Relaxed surfaces of NiPtSi (P-62m)

Miller indices refer to the conventional cell with roughly a = 6.3 Å, c = 3.3 Å. A slab's termination, or an adsorbate's site, needn't be the most stable one. Unless it was free, the lattice is the bulk crystal's, which may come from another functional.

A (11-21) slab (12 Ni, 12 Pt and 12 Si atoms), relaxed in r2SCAN with the first 18 atoms held:
36
Lattice="7.0581 0 0 -0.9943 6.9878 0 0 0 22.262" pbc="T T F"
Ni 0.996 1.148 9.446
Si 2.535 2.921 9.408
Pt 5.275 6.079 9.906
Ni 4.767 3.391 9.963
Ni 2.686 5.197 9.963
Pt 3.586 0.948 10.307
Pt 0.433 3.683 10.307
Si 6.064 1.565 10.557
Si 0.696 6.224 10.557
Ni 2.686 3.095 11.744
Si 4.225 4.868 11.705
Pt 0.901 1.039 12.204
Ni 5.37 0.157 12.261
Ni -0.601 5.339 12.261
Pt 5.275 2.895 12.605
Pt 2.123 5.631 12.605
Si 3.38 1.183 12.854
Si 0.696 3.513 12.854
Si 0.796 0.917 7.15
Ni 5.373 6.192 7.316
Ni 2.971 1.446 7.71
Ni 1.013 3.145 7.71
Pt 3.605 4.154 7.684
Pt 5.727 1.692 8.054
Si 6.034 4.168 8.083
Pt 0.868 5.909 8.054
Si 3.276 6.561 8.083
Ni 4.352 5.015 14.088
Si 5.886 6.783 14.174
Ni 2.038 0.291 14.513
Ni 0.001 2.059 14.513
Pt 2.56 2.95 14.605
Pt 4.695 0.611 14.827
Pt -0.056 4.734 14.827
Si 5.041 3.022 15.057
Si 2.281 5.417 15.057

A (11-21) slab (12 Ni, 12 Pt and 12 Si atoms), relaxed in r2SCAN with the first 18 atoms held:
36
Lattice="7.0581 0 0 -0.9943 6.9878 0 0 0 22.262" pbc="T T F"
Si 0.796 0.917 5.9
Ni 5.373 6.192 6.066
Pt 3.605 4.154 6.434
Ni 2.971 1.446 6.46
Ni 1.013 3.145 6.46
Pt 5.727 1.692 6.804
Si 6.034 4.168 6.833
Pt 0.868 5.909 6.804
Si 3.276 6.561 6.833
Ni 0.996 1.148 8.196
Si 2.535 2.921 8.158
Ni 4.767 3.391 8.713
Ni 2.686 5.197 8.713
Pt 5.275 6.079 8.656
Pt 3.586 0.948 9.057
Pt 0.433 3.683 9.057
Si 6.064 1.565 9.307
Si 0.696 6.224 9.307
Si 4.265 4.914 10.448
Ni 2.729 3.145 10.506
Ni 5.438 0.192 11.04
Pt 0.944 1.088 10.96
Ni -0.576 5.411 11.04
Pt 5.382 2.948 11.257
Pt 2.16 5.744 11.257
Si 3.427 1.294 11.682
Si 0.798 3.575 11.682
Ni 4.37 5.036 12.812
Si 5.918 6.82 12.947
Ni 2.071 0.317 13.267
Ni 0.022 2.095 13.267
Pt 2.593 2.988 13.397
Pt 4.737 0.625 13.607
Pt -0.048 4.778 13.607
Si 5.065 3.042 13.745
Si 2.298 5.443 13.745

A (11-21) slab (12 Ni, 12 Pt and 12 Si atoms), relaxed in r2SCAN with the first 18 atoms held:
36
Lattice="7.0581 0 0 -0.9943 6.9878 0 0 0 22.262" pbc="T T F"
Si 5.041 3.022 5.955
Si 2.281 5.417 5.955
Pt 4.695 0.611 6.185
Pt -0.056 4.734 6.185
Pt 2.56 2.95 6.407
Ni 2.038 0.291 6.499
Ni 0.001 2.059 6.499
Si 5.886 6.783 6.838
Ni 4.352 5.015 6.924
Si 3.38 1.183 8.158
Si 0.696 3.513 8.158
Pt 5.275 2.895 8.407
Pt 2.123 5.631 8.407
Ni 5.37 0.157 8.751
Pt 0.901 1.039 8.808
Ni -0.601 5.339 8.751
Ni 2.686 3.095 9.268
Si 4.225 4.868 9.307
Si 6.007 1.512 10.513
Si 0.651 6.16 10.513
Pt 3.548 0.899 10.669
Pt 0.391 3.64 10.669
Ni 4.761 3.355 11.045
Ni 2.651 5.186 11.045
Pt 5.26 6.062 11.065
Ni 0.949 1.093 11.556
Si 2.51 2.892 11.585
Si 6.034 4.168 12.915
Si 3.277 6.561 12.915
Pt 5.705 1.709 13.016
Pt 0.888 5.889 13.016
Ni 2.967 1.44 13.28
Ni 1.008 3.14 13.28
Pt 3.595 4.143 13.304
Ni 5.376 6.195 13.65
Si 0.795 0.916 13.865

A (11-21) slab with H added as an adsorbate (1 H, 12 Ni, 12 Pt and 12 Si atoms), relaxed in r2SCAN with the first 18 atoms held:
37
Lattice="7.0581 0 0 -0.9943 6.9878 0 0 0 22.262" pbc="T T F"
Si 0.796 0.917 5.9
Ni 5.373 6.192 6.066
Pt 3.605 4.154 6.434
Ni 2.971 1.446 6.46
Ni 1.013 3.145 6.46
Pt 5.727 1.692 6.804
Si 6.034 4.168 6.833
Pt 0.868 5.909 6.804
Si 3.276 6.561 6.833
Ni 0.996 1.148 8.196
Si 2.535 2.921 8.158
Ni 4.767 3.391 8.713
Ni 2.686 5.197 8.713
Pt 5.275 6.079 8.656
Pt 3.586 0.948 9.057
Pt 0.433 3.683 9.057
Si 6.064 1.565 9.307
Si 0.696 6.224 9.307
Ni 2.725 3.141 10.511
Si 4.257 4.906 10.45
Ni 5.427 0.178 11.03
Pt 0.937 1.079 10.959
Ni -0.588 5.398 11.03
Pt 5.365 2.933 11.277
Pt 2.148 5.724 11.277
Si 3.41 1.284 11.665
Si 0.791 3.557 11.665
Ni 4.371 5.037 12.817
Si 5.924 6.826 12.922
Ni 2.081 0.347 13.296
Ni 0.051 2.109 13.296
Pt 4.762 0.661 13.585
Pt 2.665 3.071 13.567
Pt -0.016 4.807 13.585
Si 5.112 3.079 13.777
Si 2.328 5.495 13.777
H 1.556 1.793 14.156

A (11-21) slab with H added as an adsorbate (1 H, 12 Ni, 12 Pt and 12 Si atoms), relaxed in r2SCAN with the first 18 atoms held:
37
Lattice="7.0581 0 0 -0.9943 6.9878 0 0 0 22.262" pbc="T T F"
Si 5.041 3.022 5.955
Si 2.281 5.417 5.955
Pt 4.695 0.611 6.185
Pt -0.056 4.734 6.185
Pt 2.56 2.95 6.407
Ni 2.038 0.291 6.499
Ni 0.001 2.059 6.499
Si 5.886 6.783 6.838
Ni 4.352 5.015 6.924
Si 3.38 1.183 8.158
Si 0.696 3.513 8.158
Pt 5.275 2.895 8.407
Pt 2.123 5.631 8.407
Ni 5.37 0.157 8.751
Pt 0.901 1.039 8.808
Ni -0.601 5.339 8.751
Ni 2.686 3.095 9.268
Si 4.225 4.868 9.307
Si 6.018 1.52 10.48
Si 0.657 6.172 10.48
Pt 3.555 0.906 10.666
Pt 0.396 3.648 10.666
Ni 4.737 3.364 11.042
Ni 2.664 5.163 11.042
Pt 5.244 6.043 11.109
Ni 0.963 1.109 11.518
Si 2.511 2.894 11.608
Pt 5.69 1.619 12.929
Si 5.982 4.118 12.921
Pt 0.802 5.861 12.929
Si 3.234 6.502 12.921
Ni 2.927 1.389 13.286
Ni 0.963 3.094 13.286
Pt 3.586 4.132 13.394
Si 0.745 0.859 13.834
Ni 5.321 6.131 13.758
H 3.537 4.075 14.977

A (11-21) slab with S added as an adsorbate (12 Ni, 12 Pt, 1 S and 12 Si atoms), relaxed in r2SCAN with the first 18 atoms held:
37
Lattice="7.0581 0 0 -0.9943 6.9878 0 0 0 22.262" pbc="T T F"
Si 5.041 3.022 5.955
Si 2.281 5.417 5.955
Pt 4.695 0.611 6.185
Pt -0.056 4.734 6.185
Pt 2.56 2.95 6.407
Ni 2.038 0.291 6.499
Ni 0.001 2.059 6.499
Si 5.886 6.783 6.838
Ni 4.352 5.015 6.924
Si 3.38 1.183 8.158
Si 0.696 3.513 8.158
Pt 5.275 2.895 8.407
Pt 2.123 5.631 8.407
Ni 5.37 0.157 8.751
Pt 0.901 1.039 8.808
Ni -0.601 5.339 8.751
Ni 2.686 3.095 9.268
Si 4.225 4.868 9.307
Si 6.054 1.544 10.464
Si 0.676 6.211 10.465
Pt 3.619 0.914 10.74
Pt 0.394 3.712 10.741
Ni 4.769 3.365 11.042
Ni 2.66 5.196 11.043
Pt 5.269 6.073 11.057
Ni 0.971 1.118 11.535
Si 2.51 2.893 11.553
Pt 5.685 1.614 12.947
Si 6 4.095 12.93
Pt 0.797 5.857 12.948
Si 3.209 6.516 12.931
Ni 2.961 1.43 13.3
Ni 0.999 3.132 13.301
Pt 3.571 4.112 13.302
Ni 5.273 6.076 13.711
Si 0.667 0.77 13.858
S 1.806 2.08 15.099

A (11-21) slab with S added as an adsorbate (12 Ni, 12 Pt, 1 S and 12 Si atoms), relaxed in r2SCAN with the first 18 atoms held:
37
Lattice="7.0581 0 0 -0.9943 6.9878 0 0 0 22.262" pbc="T T F"
Si 0.796 0.917 5.9
Ni 5.373 6.192 6.066
Pt 3.605 4.154 6.434
Ni 2.971 1.446 6.46
Ni 1.013 3.145 6.46
Pt 5.727 1.692 6.804
Si 6.034 4.168 6.833
Pt 0.868 5.909 6.804
Si 3.276 6.561 6.833
Ni 0.996 1.148 8.196
Si 2.535 2.921 8.158
Ni 4.767 3.391 8.713
Ni 2.686 5.197 8.713
Pt 5.275 6.079 8.656
Pt 3.586 0.948 9.057
Pt 0.433 3.683 9.057
Si 6.064 1.565 9.307
Si 0.696 6.224 9.307
Ni 2.709 3.122 10.475
Si 4.239 4.885 10.458
Ni 5.43 0.157 11.003
Pt 0.94 1.084 11.021
Ni -0.61 5.398 11.003
Pt 5.277 2.912 11.384
Pt 2.14 5.634 11.384
Si 3.388 1.199 11.552
Si 0.71 3.524 11.552
Ni 4.445 5.123 12.818
Si 5.946 6.852 12.898
Ni 2.118 0.374 13.358
Ni 0.071 2.15 13.358
Pt 4.764 0.788 13.507
Pt 0.109 4.828 13.507
Si 5.231 3.23 13.872
Si 2.461 5.634 13.872
Pt 2.936 3.384 14.195
S 1.504 1.733 14.937
